Relaxed structures from a DFT study of interstitial N at the coincidence interface of Si-terminated CoSi2(111) with Ru(0001)

They can include metastable forms and reference structures, such as a clean host or a free molecule. Learned potentials proposed many of the starting structures, and made any amorphous part.

A periodic cell (Co35NRu52Si70), relaxed in r2SCAN with the first 34 atoms held:
158
Lattice="9.3964 3.255 0 -7.5171 6.51 0 5.6379 -1.085 23.7908" pbc="T T T"
Ru 3.912 2.855 18.976
Ru 2.38 4.944 18.976
Ru 4.955 5.226 18.976
Ru 8.289 0.727 19.127
Ru 1.214 2.445 19.085
Ru 6.659 3.095 19.085
Ru 12.126 3.571 19.127
Ru 7.745 5.472 19.127
Ru 3.374 7.486 19.085
Ru 5.478 0.576 19.239
Ru -0.377 4.727 19.239
Ru 6.146 7.722 19.239
Ru 9.387 3.257 19.702
Si 7.393 1.989 21.032
Si 11.482 2.164 21.032
Si -1.889 5.427 21.043
Si 9.285 5.617 21.032
Si 3.792 1.95 21.06
Si 1.656 5.5 21.06
Si 5.798 5.575 21.06
Co 3.749 4.342 21.362
Co 9.461 1.158 21.522
Co 7.531 4.242 21.522
Co 11.167 4.371 21.522
Co 5.596 1.034 21.928
Co -0.04 4.396 21.928
Co 5.69 7.596 21.928
Si 1.897 3.27 22.482
Si 5.603 3.274 22.482
Si 9.387 3.257 22.494
Si 3.747 6.482 22.482
Si 7.528 0.05 22.628
Si 13.093 3.25 22.628
Si 7.539 6.47 22.628
Si -1.877 5.422 0.124
Si 3.782 2.179 0.171
Si 1.882 5.399 0.171
Si 5.618 5.434 0.171
Si 0.002 2.165 0.364
Si -5.63 5.424 0.364
Si 0.009 8.675 0.363
Co -3.707 4.323 0.973
Co 3.762 4.335 0.96
Co -0.008 4.379 0.972
Co -1.905 7.556 0.97
Co 1.926 1.106 1.078
Co 7.479 4.356 1.075
Co 1.889 7.543 1.074
Si 5.612 3.223 1.777
Si 9.404 3.248 1.81
Si -1.856 3.272 1.811
Si 1.882 3.288 1.78
Si -3.736 6.477 1.811
Si -0.019 6.503 1.806
Si 3.802 6.488 1.782
Si -3.729 4.326 3.308
Si 0.025 4.329 3.305
Si 3.78 4.329 3.286
Si -1.857 7.579 3.303
Si 1.917 1.072 3.363
Si 7.54 4.333 3.358
Si 1.905 7.576 3.356
Co -1.853 3.249 4.103
Co 1.914 3.247 4.072
Co 5.647 3.242 4.066
Co 9.427 3.242 4.09
Co -3.716 6.492 4.106
Co 0.021 6.486 4.097
Co 3.79 6.484 4.072
Si 0.033 2.161 4.839
Si 7.535 2.154 4.808
Si 3.794 8.656 4.831
Si 3.79 2.154 4.881
Si -1.847 5.405 4.88
Si 1.911 5.404 4.87
Si 5.664 5.406 4.865
Si -1.856 3.236 6.393
Si 1.948 3.233 6.366
Si 5.664 3.244 6.362
Si 9.457 3.239 6.371
Si -3.682 6.511 6.398
Si 0.054 6.453 6.386
Si 3.792 6.473 6.364
Co 7.539 2.129 7.082
Co 0.061 2.185 7.133
Co 3.853 8.644 7.117
Co 3.819 2.173 7.219
Co -1.822 5.395 7.199
Co 1.94 5.363 7.202
Co 5.641 5.399 7.189
Si 7.565 4.309 7.809
Si 1.928 7.575 7.82
Si 1.924 1.061 7.889
Si 5.685 1.058 7.96
Si 0.064 4.322 7.994
Si 3.803 4.32 8.036
Si 5.713 7.544 7.978
Si 7.567 2.108 9.321
Si 3.853 8.64 9.338
Si 0.047 2.15 9.377
Si -1.757 5.366 9.434
Si 3.829 2.201 9.489
Si 1.951 5.393 9.485
Si 5.655 5.369 9.472
Co 7.585 4.271 10.029
Co 1.975 7.612 10.055
Co 1.891 1.03 10.19
Co 5.684 1.027 10.357
Co 5.797 7.51 10.397
Co 0.023 4.407 10.457
Co 3.801 4.319 10.618
Si -3.662 6.413 10.688
Si 1.783 3.157 10.89
Si 5.904 3.179 10.937
Si 9.339 3.198 10.905
Si 3.786 6.681 10.901
Si 7.649 6.277 10.961
Si 0.177 6.679 10.951
N 2.694 0.364 11.921
Ru -1.853 5.423 12.219
Ru 7.862 3.95 12.74
Ru 10.55 4.266 12.824
Ru 1.982 8.097 12.758
Ru 4.761 8.33 12.841
Ru 4.165 1.255 12.91
Ru 6.734 1.442 12.855
Ru -0.262 3.228 12.877
Ru 0.828 5.591 12.923
Ru 6.277 6.256 12.91
Ru 2.513 3.483 13.024
Ru 5.098 3.746 13.003
Ru 3.58 5.838 13.008
Ru 2.738 0.255 14.95
Ru 6.688 3.014 14.937
Ru 9.35 3.253 14.889
Ru 7.787 5.526 14.921
Ru 0.692 7.264 14.928
Ru 3.422 7.58 14.925
Ru 5.496 0.461 14.954
Ru 1.093 2.474 14.966
Ru 3.908 2.712 15.02
Ru -0.517 4.768 14.968
Ru 2.236 5.028 15.04
Ru 5.072 5.311 15.023
Ru 6.219 7.826 14.954
Ru 2.412 3.387 16.979
Ru 5.245 3.673 16.964
Ru 7.976 3.926 17.036
Ru 10.643 4.133 17.047
Ru 3.574 5.997 16.966
Ru 4.072 1.13 17.058
Ru 6.786 1.425 17.076
Ru 9.497 1.723 17.065
Ru -0.316 3.172 17.082
Ru -1.899 5.432 17.14
Ru 0.787 5.677 17.058
Ru 6.368 6.24 17.05
Ru 4.751 8.44 17.079

A periodic cell (Co35NRu52Si70), relaxed in r2SCAN with the first 34 atoms held:
158
Lattice="9.3964 3.255 0 -7.5171 6.51 0 5.6379 -1.085 23.7908" pbc="T T T"
Ru 3.912 2.855 18.976
Ru 2.38 4.944 18.976
Ru 4.955 5.226 18.976
Ru 8.289 0.727 19.127
Ru 1.214 2.445 19.085
Ru 6.659 3.095 19.085
Ru 12.126 3.571 19.127
Ru 7.745 5.472 19.127
Ru 3.374 7.486 19.085
Ru 5.478 0.576 19.239
Ru -0.377 4.727 19.239
Ru 6.146 7.722 19.239
Ru 9.387 3.257 19.702
Si 7.393 1.989 21.032
Si 11.482 2.164 21.032
Si -1.889 5.427 21.043
Si 9.285 5.617 21.032
Si 3.792 1.95 21.06
Si 1.656 5.5 21.06
Si 5.798 5.575 21.06
Co 3.749 4.342 21.362
Co 9.461 1.158 21.522
Co 7.531 4.242 21.522
Co 11.167 4.371 21.522
Co 5.596 1.034 21.928
Co -0.04 4.396 21.928
Co 5.69 7.596 21.928
Si 1.897 3.27 22.482
Si 5.603 3.274 22.482
Si 9.387 3.257 22.494
Si 3.747 6.482 22.482
Si 7.528 0.05 22.628
Si 13.093 3.25 22.628
Si 7.539 6.47 22.628
Si -1.892 5.427 0.117
Si 3.768 2.184 0.163
Si 1.868 5.403 0.165
Si 5.606 5.437 0.164
Si -0.015 2.173 0.359
Si -5.65 5.428 0.36
Si -0.012 8.68 0.359
Co -3.726 4.327 0.962
Co 3.747 4.339 0.951
Co -0.027 4.387 0.962
Co -1.927 7.563 0.963
Co 1.906 1.109 1.065
Co 7.463 4.363 1.071
Co 1.867 7.548 1.068
Si 5.593 3.231 1.764
Si -1.878 3.281 1.799
Si 1.86 3.294 1.756
Si 9.382 3.255 1.802
Si -3.758 6.48 1.79
Si -0.046 6.512 1.795
Si 3.781 6.493 1.764
Si 1.872 1.08 3.339
Si -3.769 4.333 3.286
Si 3.75 4.342 3.27
Si -0.019 4.35 3.284
Si 7.506 4.354 3.349
Si -1.902 7.597 3.286
Si 1.859 7.588 3.345
Co 1.87 3.265 4.036
Co 3.751 6.497 4.05
Co -1.894 3.275 4.092
Co 5.62 3.265 4.053
Co 9.385 3.252 4.082
Co -3.763 6.491 4.075
Co -0.036 6.507 4.083
Si -0.012 2.176 4.793
Si 3.744 2.162 4.793
Si 7.495 2.168 4.813
Si 1.856 5.425 4.807
Si 3.749 8.667 4.817
Si -1.899 5.427 4.883
Si 5.625 5.431 4.854
Si 1.882 3.25 6.316
Si 5.622 3.264 6.339
Si 3.723 6.504 6.333
Si -1.924 3.288 6.377
Si 9.378 3.252 6.355
Si -3.763 6.484 6.361
Si -0.046 6.502 6.367
Co 3.77 2.141 7.086
Co -0.015 2.23 7.071
Co 7.46 2.155 7.105
Co 1.836 5.412 7.109
Co 3.766 8.642 7.113
Co -1.905 5.442 7.228
Co 5.591 5.449 7.193
Si 3.734 4.322 7.713
Si 1.858 1.083 7.793
Si 7.509 4.339 7.797
Si 1.852 7.575 7.815
Si 5.579 1.108 8.001
Si -0.026 4.38 7.97
Si 5.642 7.595 8.018
Si 7.498 2.088 9.338
Si -0.022 2.263 9.281
Si 3.761 8.645 9.341
Si 3.576 2.19 9.381
N 3.284 4.022 9.441
Si 1.871 5.228 9.415
Si -1.899 5.476 9.495
Si 5.762 5.464 9.457
Co 1.73 1.037 10.04
Co 7.666 4.261 10.018
Co 1.874 7.476 10.063
Co 5.454 1.116 10.433
Co -0.031 4.439 10.45
Co 5.763 7.591 10.47
Co 4.237 4.674 10.921
Si -0.017 6.683 10.947
Si 3.485 0.032 10.967
Si 9.39 3.132 10.976
Si 6.032 3.199 11.04
Si 7.641 6.29 10.965
Si 3.72 6.889 11.064
Si 1.402 2.867 11.192
Ru -1.879 5.449 12.279
Ru 7.886 3.951 12.741
Ru 1.338 0.92 12.766
Ru 2.04 8.09 12.787
Ru 4.122 1.219 12.914
Ru 6.726 1.435 12.875
Ru -0.314 3.227 12.906
Ru 0.858 5.612 12.891
Ru 6.278 6.219 12.899
Ru 4.794 8.382 12.875
Ru 2.563 3.467 13.03
Ru 5.142 3.737 13.084
Ru 3.579 5.84 13.088
Ru 2.75 0.247 14.931
Ru 9.389 3.258 14.894
Ru 7.792 5.507 14.935
Ru 0.709 7.263 14.928
Ru 5.505 0.451 14.957
Ru 1.126 2.449 14.954
Ru 6.726 2.999 14.969
Ru -0.481 4.788 14.966
Ru 2.224 5.002 15.046
Ru 3.437 7.581 14.975
Ru 6.248 7.801 14.961
Ru 3.921 2.693 15.05
Ru 5.09 5.316 15.06
Ru 2.413 3.371 16.979
Ru 5.259 3.669 16.977
Ru 10.658 4.129 17.05
Ru 3.57 5.981 16.976
Ru 4.075 1.115 17.066
Ru 6.792 1.416 17.087
Ru 9.504 1.724 17.052
Ru -0.304 3.168 17.083
Ru 8.003 3.92 17.058
Ru -1.889 5.428 17.126
Ru 0.793 5.676 17.067
Ru 6.383 6.242 17.067
Ru 4.766 8.442 17.089

A periodic cell (Co35NRu52Si70), relaxed in r2SCAN with the first 34 atoms held:
158
Lattice="9.3964 3.255 0 -7.5171 6.51 0 5.6379 -1.085 23.7908" pbc="T T T"
Ru 3.912 2.855 18.976
Ru 2.38 4.944 18.976
Ru 4.955 5.226 18.976
Ru 8.289 0.727 19.127
Ru 1.214 2.445 19.085
Ru 6.659 3.095 19.085
Ru 12.126 3.571 19.127
Ru 7.745 5.472 19.127
Ru 3.374 7.486 19.085
Ru 5.478 0.576 19.239
Ru -0.377 4.727 19.239
Ru 6.146 7.722 19.239
Ru 9.387 3.257 19.702
Si 7.393 1.989 21.032
Si 11.482 2.164 21.032
Si -1.889 5.427 21.043
Si 9.285 5.617 21.032
Si 3.792 1.95 21.06
Si 1.656 5.5 21.06
Si 5.798 5.575 21.06
Co 3.749 4.342 21.362
Co 9.461 1.158 21.522
Co 7.531 4.242 21.522
Co 11.167 4.371 21.522
Co 5.596 1.034 21.928
Co -0.04 4.396 21.928
Co 5.69 7.596 21.928
Si 1.897 3.27 22.482
Si 5.603 3.274 22.482
Si 9.387 3.257 22.494
Si 3.747 6.482 22.482
Si 7.528 0.05 22.628
Si 13.093 3.25 22.628
Si 7.539 6.47 22.628
Si -1.889 5.43 0.124
Si 3.771 2.186 0.17
Si 1.87 5.405 0.17
Si 5.608 5.442 0.171
Si -0.012 2.175 0.363
Si -5.646 5.434 0.363
Si -0.007 8.683 0.363
Co -3.723 4.333 0.972
Co 3.749 4.343 0.959
Co -0.023 4.389 0.973
Co -1.92 7.566 0.972
Co 1.911 1.115 1.075
Co 7.464 4.367 1.074
Co 1.872 7.55 1.074
Si 5.596 3.236 1.779
Si -1.875 3.284 1.812
Si 1.865 3.298 1.779
Si 9.386 3.259 1.809
Si -3.753 6.488 1.811
Si -0.038 6.514 1.812
Si 3.785 6.497 1.778
Si -3.764 4.347 3.304
Si 3.751 4.348 3.284
Si -0.008 4.353 3.305
Si -1.891 7.601 3.304
Si 1.882 1.094 3.357
Si 7.504 4.359 3.355
Si 1.865 7.596 3.355
Co -1.891 3.278 4.106
Co 1.881 3.272 4.07
Co 5.616 3.267 4.069
Co 9.387 3.264 4.086
Co -3.754 6.514 4.105
Co -0.018 6.509 4.106
Co 3.751 6.503 4.067
Si -0.004 2.186 4.819
Si 7.498 2.177 4.815
Si 3.753 8.678 4.815
Si 3.754 2.179 4.873
Si -1.887 5.433 4.893
Si 1.87 5.427 4.871
Si 5.625 5.434 4.867
Si -1.923 3.285 6.395
Si 1.901 3.265 6.363
Si 5.614 3.292 6.362
Si 9.392 3.268 6.365
Si -3.73 6.545 6.397
Si -0.002 6.482 6.396
Si 3.737 6.499 6.36
Co -0.01 2.23 7.1
Co 7.467 2.157 7.095
Co 3.799 8.67 7.095
Co 3.783 2.213 7.208
Co -1.884 5.436 7.222
Co 1.888 5.391 7.204
Co 5.583 5.449 7.198
Si 1.866 1.096 7.815
Si 7.508 4.348 7.803
Si 1.875 7.611 7.804
Si 5.613 1.084 8.003
Si 3.754 4.35 8.048
Si -0.005 4.372 8.003
Si 5.65 7.595 8.005
Si 7.49 2.133 9.336
Si -0.039 2.221 9.339
Si 3.795 8.709 9.334
Si 3.767 2.217 9.491
Si -1.879 5.434 9.478
Si 1.899 5.417 9.484
Si 5.601 5.427 9.48
Co 1.819 1.109 10.043
Co 7.522 4.303 10.026
Co 1.905 7.654 10.025
Co 5.576 1.03 10.443
Co -0.025 4.443 10.445
Co 5.737 7.57 10.446
Co 3.761 4.351 10.611
Si 3.56 0.028 10.922
Si 1.726 3.144 10.894
Si 5.842 3.196 10.924
Si 9.358 3.284 10.855
Si 0.122 6.693 10.94
Si 3.709 6.727 10.895
Si 7.616 6.319 10.951
Ru -1.882 5.428 12.224
Ru 1.95 8.045 12.629
Ru 1.353 1.042 12.668
Ru 7.826 3.979 12.693
Ru 4.85 8.349 12.788
Ru 4.18 1.235 12.861
Ru 6.757 1.435 12.864
Ru -0.24 3.208 12.856
Ru 0.842 5.58 12.906
Ru 6.303 6.235 12.911
Ru 2.543 3.443 13.01
Ru 5.125 3.741 13.023
Ru 3.596 5.788 12.973
N 10.759 2.6 13.632
Ru 2.84 0.289 14.944
Ru 5.49 0.453 14.941
Ru 6.732 3.01 14.93
Ru 9.302 3.294 14.901
Ru 7.821 5.484 14.902
Ru 0.684 7.233 14.94
Ru 1.12 2.485 14.962
Ru 3.907 2.679 15.019
Ru -0.495 4.761 14.956
Ru 2.268 5.037 15.016
Ru 5.07 5.337 15.022
Ru 3.435 7.479 14.96
Ru 6.273 7.798 14.972
Ru 2.421 3.392 16.967
Ru 5.252 3.672 16.953
Ru 10.666 4.133 17.047
Ru 3.582 5.972 16.995
Ru 4.082 1.122 17.07
Ru 6.783 1.417 17.079
Ru 9.507 1.722 17.056
Ru -0.31 3.172 17.081
Ru 8 3.917 17.092
Ru -1.88 5.432 17.133
Ru 0.8 5.664 17.057
Ru 6.387 6.228 17.051
Ru 4.759 8.437 17.085

A periodic cell (Co35NRu52Si70), relaxed in r2SCAN with the first 34 atoms held:
158
Lattice="9.3964 3.255 0 -7.5171 6.51 0 5.6379 -1.085 23.7908" pbc="T T T"
Ru 3.912 2.855 18.976
Ru 2.38 4.944 18.976
Ru 4.955 5.226 18.976
Ru 8.289 0.727 19.127
Ru 1.214 2.445 19.085
Ru 6.659 3.095 19.085
Ru 12.126 3.571 19.127
Ru 7.745 5.472 19.127
Ru 3.374 7.486 19.085
Ru 5.478 0.576 19.239
Ru -0.377 4.727 19.239
Ru 6.146 7.722 19.239
Ru 9.387 3.257 19.702
Si 7.393 1.989 21.032
Si 11.482 2.164 21.032
Si -1.889 5.427 21.043
Si 9.285 5.617 21.032
Si 3.792 1.95 21.06
Si 1.656 5.5 21.06
Si 5.798 5.575 21.06
Co 3.749 4.342 21.362
Co 9.461 1.158 21.522
Co 7.531 4.242 21.522
Co 11.167 4.371 21.522
Co 5.596 1.034 21.928
Co -0.04 4.396 21.928
Co 5.69 7.596 21.928
Si 1.897 3.27 22.482
Si 5.603 3.274 22.482
Si 9.387 3.257 22.494
Si 3.747 6.482 22.482
Si 7.528 0.05 22.628
Si 13.093 3.25 22.628
Si 7.539 6.47 22.628
Si -1.893 5.45 0.124
Si 3.764 2.209 0.172
Si 1.866 5.425 0.173
Si 5.605 5.463 0.172
Si -0.019 2.202 0.363
Si -5.652 5.46 0.365
Si -0.013 8.709 0.365
Co -3.728 4.361 0.97
Co -0.028 4.416 0.972
Co 3.744 4.37 0.962
Co -1.928 7.593 0.973
Co 1.902 1.144 1.077
Co 7.459 4.393 1.077
Co 1.867 7.579 1.075
Si -1.881 3.315 1.808
Si 1.858 3.329 1.783
Si 5.589 3.268 1.785
Si 9.379 3.291 1.814
Si -3.761 6.521 1.806
Si -0.046 6.547 1.806
Si 3.781 6.53 1.777
Si -3.775 4.409 3.304
Si -0.017 4.408 3.305
Si 3.739 4.408 3.289
Si -1.905 7.66 3.307
Si 1.86 1.156 3.362
Si 7.488 4.416 3.362
Si 1.855 7.661 3.359
Co -1.902 3.34 4.099
Co 1.869 3.332 4.074
Co 5.6 3.326 4.079
Co 9.37 3.327 4.096
Co -3.775 6.583 4.1
Co -0.029 6.573 4.095
Co 3.742 6.574 4.066
Si 7.481 2.239 4.833
Si -0.02 2.254 4.835
Si 3.738 8.749 4.836
Si 3.736 2.247 4.892
Si -1.905 5.503 4.873
Si 1.86 5.497 4.855
Si 5.612 5.501 4.866
Si 1.874 3.348 6.368
Si -1.935 3.371 6.389
Si 5.586 3.375 6.375
Si 9.363 3.369 6.377
Si -3.763 6.639 6.392
Si -0.025 6.587 6.381
Si 3.733 6.614 6.362
Co -0.034 2.317 7.121
Co 7.445 2.26 7.12
Co 3.767 8.799 7.131
Co 3.747 2.293 7.242
Co -1.917 5.534 7.186
Co 1.878 5.496 7.169
Co 5.579 5.542 7.191
Si 1.854 7.715 7.795
Si 1.834 1.209 7.901
Si 7.482 4.445 7.861
Si 5.599 1.173 7.998
Si 3.747 4.448 8.022
Si -0.031 4.487 7.957
Si 5.614 7.701 7.985
Si -0.089 2.343 9.336
Si 7.479 2.252 9.354
Si -1.922 5.548 9.432
Si 1.892 5.624 9.406
Si 3.763 8.861 9.37
Si 3.763 2.29 9.517
Si 5.59 5.55 9.462
Co 1.896 7.767 10.02
Co 7.498 4.444 10.129
Co 1.735 1.277 10.213
Co -0.044 4.615 10.373
Co 5.671 7.717 10.399
Co 5.564 1.085 10.469
Co 3.816 4.463 10.572
Si 1.822 3.524 10.677
Si 5.826 3.253 10.915
Si 9.3 3.275 10.919
Si 7.576 6.558 10.862
Si 3.675 6.842 10.941
Si 3.534 0.106 10.964
Si 0.151 6.811 10.982
N 1.268 2.369 11.92
Ru -1.9 5.425 12.306
Ru 2.006 8.073 12.723
Ru -0.343 3.199 12.809
Ru 7.863 3.88 12.811
Ru 10.744 3.972 12.838
Ru 4.155 1.163 12.942
Ru 6.723 1.429 12.893
Ru 0.838 5.571 12.895
Ru 6.348 6.158 12.859
Ru 4.782 8.355 12.853
Ru 2.577 3.447 12.989
Ru 5.126 3.716 13.021
Ru 3.587 5.805 12.992
Ru 9.376 3.202 14.906
Ru -0.497 4.733 14.945
Ru 7.815 5.491 14.903
Ru 0.71 7.233 14.921
Ru 3.435 7.537 14.928
Ru 6.255 7.772 14.919
Ru 2.768 0.197 14.951
Ru 5.524 0.428 14.989
Ru 1.116 2.421 14.973
Ru 3.914 2.689 15.029
Ru 6.693 2.984 14.97
Ru 2.248 4.985 15.001
Ru 5.092 5.302 15.015
Ru 9.511 1.689 17.036
Ru 2.414 3.37 16.967
Ru 5.244 3.668 16.968
Ru 3.579 5.966 16.957
Ru 6.381 6.222 17.047
Ru 4.081 1.108 17.07
Ru 6.801 1.409 17.085
Ru -0.307 3.163 17.081
Ru 7.997 3.903 17.072
Ru 10.657 4.107 17.054
Ru -1.887 5.404 17.122
Ru 0.799 5.658 17.059
Ru 4.765 8.417 17.08

A periodic cell (Co35NRu52Si70), relaxed in r2SCAN with the first 34 atoms held:
158
Lattice="9.3964 3.255 0 -7.5171 6.51 0 5.6379 -1.085 23.7908" pbc="T T T"
Ru 3.912 2.855 18.976
Ru 2.38 4.944 18.976
Ru 4.955 5.226 18.976
Ru 8.289 0.727 19.127
Ru 1.214 2.445 19.085
Ru 6.659 3.095 19.085
Ru 12.126 3.571 19.127
Ru 7.745 5.472 19.127
Ru 3.374 7.486 19.085
Ru 5.478 0.576 19.239
Ru -0.377 4.727 19.239
Ru 6.146 7.722 19.239
Ru 9.387 3.257 19.702
Si 7.393 1.989 21.032
Si 11.482 2.164 21.032
Si -1.889 5.427 21.043
Si 9.285 5.617 21.032
Si 3.792 1.95 21.06
Si 1.656 5.5 21.06
Si 5.798 5.575 21.06
Co 3.749 4.342 21.362
Co 9.461 1.158 21.522
Co 7.531 4.242 21.522
Co 11.167 4.371 21.522
Co 5.596 1.034 21.928
Co -0.04 4.396 21.928
Co 5.69 7.596 21.928
Si 1.897 3.27 22.482
Si 5.603 3.274 22.482
Si 9.387 3.257 22.494
Si 3.747 6.482 22.482
Si 7.528 0.05 22.628
Si 13.093 3.25 22.628
Si 7.539 6.47 22.628
Si -1.909 5.402 0.117
Si 3.753 2.16 0.167
Si 1.854 5.379 0.166
Si 5.589 5.412 0.165
Si -0.037 2.139 0.361
Si -5.671 5.402 0.361
Si -0.032 8.646 0.358
Co -3.751 4.298 0.964
Co 3.729 4.31 0.954
Co -0.045 4.355 0.96
Co -1.945 7.528 0.966
Co 1.884 1.082 1.069
Co 7.44 4.327 1.065
Co 1.847 7.517 1.071
Si -1.904 3.244 1.774
Si 5.572 3.19 1.772
Si 9.356 3.217 1.803
Si 1.838 3.261 1.765
Si -3.785 6.446 1.791
Si -0.064 6.472 1.799
Si 3.752 6.455 1.77
Si 1.814 1.013 3.347
Si -3.822 4.276 3.291
Si -0.055 4.276 3.287
Si 3.706 4.27 3.274
Si 7.447 4.263 3.339
Si -1.944 7.513 3.292
Si 1.808 7.515 3.351
Co 1.829 3.192 4.049
Co -1.946 3.19 4.051
Co 5.566 3.159 4.057
Co 9.323 3.177 4.08
Co -3.826 6.437 4.078
Co -0.075 6.422 4.09
Co 3.693 6.427 4.061
Si -0.066 2.105 4.785
Si 7.443 2.074 4.84
Si -1.96 5.339 4.844
Si 5.571 5.337 4.79
Si 3.688 8.593 4.819
Si 3.688 2.089 4.852
Si 1.81 5.34 4.856
Si 5.574 3.095 6.336
Si -2.026 3.153 6.341
Si 1.807 3.157 6.333
Si 9.293 3.146 6.35
Si -3.851 6.441 6.361
Si -0.091 6.351 6.365
Si 3.657 6.381 6.36
Co -0.127 2.116 7.056
Co 5.509 5.242 7.073
Co 3.673 8.565 7.116
Co 7.427 1.983 7.157
Co 3.689 2.097 7.191
Co -2.023 5.304 7.156
Co 1.796 5.275 7.194
Si 1.757 1.031 7.767
Si 7.429 4.21 7.787
Si -0.094 4.237 7.932
Si 1.803 7.427 7.899
Si 5.486 7.419 7.866
Si 5.514 0.994 7.96
Si 3.657 4.228 8.02
Si -0.163 2.107 9.289
Si -1.813 5.432 9.289
Si 3.419 8.758 9.264
Si 7.491 1.941 9.402
Si 5.556 5.067 9.361
Si 3.651 2.102 9.488
Si 1.815 5.242 9.486
N 5.412 6.832 9.601
Co 1.676 1.045 9.999
Co 7.449 4.09 10.035
Co 1.952 7.404 10.268
Co -0.206 4.305 10.385
Co 5.426 0.823 10.477
Co 3.688 4.213 10.559
Si 1.581 3.041 10.947
Si 5.73 2.981 10.925
Co -2.946 4.627 10.929
Si -0.022 6.546 10.944
Si 4.158 7.004 10.891
Si 3.304 0.036 11.032
Si 9.321 3.187 10.968
Si 7.697 5.955 11.133
Ru 1.38 0.964 12.715
Ru 7.9 3.985 12.77
Ru 2.029 8.174 12.842
Ru 4.143 1.232 12.932
Ru 6.741 1.426 12.882
Ru -0.201 3.236 12.907
Ru -1.811 5.503 12.875
Ru 0.862 5.653 12.895
Ru 3.632 5.911 12.872
Ru 4.803 8.405 12.928
Ru 2.565 3.496 12.978
Ru 5.126 3.762 12.984
Ru 6.32 6.259 12.989
Ru 2.751 0.272 14.946
Ru 1.151 2.466 14.941
Ru 6.709 3.031 14.937
Ru 9.407 3.293 14.888
Ru 0.728 7.285 14.936
Ru 3.441 7.565 14.948
Ru 5.516 0.507 15.002
Ru 3.929 2.741 15.012
Ru -0.447 4.773 14.989
Ru 2.284 5.044 14.996
Ru 5.057 5.332 15.007
Ru 7.821 5.529 14.953
Ru 6.262 7.829 15.025
Ru 2.424 3.4 16.962
Ru 5.258 3.688 16.963
Ru 0.826 5.684 17.049
Ru 3.58 5.989 16.97
Ru 4.07 1.145 17.063
Ru 6.803 1.445 17.08
Ru 9.516 1.739 17.058
Ru -0.285 3.17 17.089
Ru 7.999 3.928 17.052
Ru 10.668 4.145 17.052
Ru 6.372 6.231 17.059
Ru 4.753 8.45 17.086
Ru -1.868 5.445 17.157
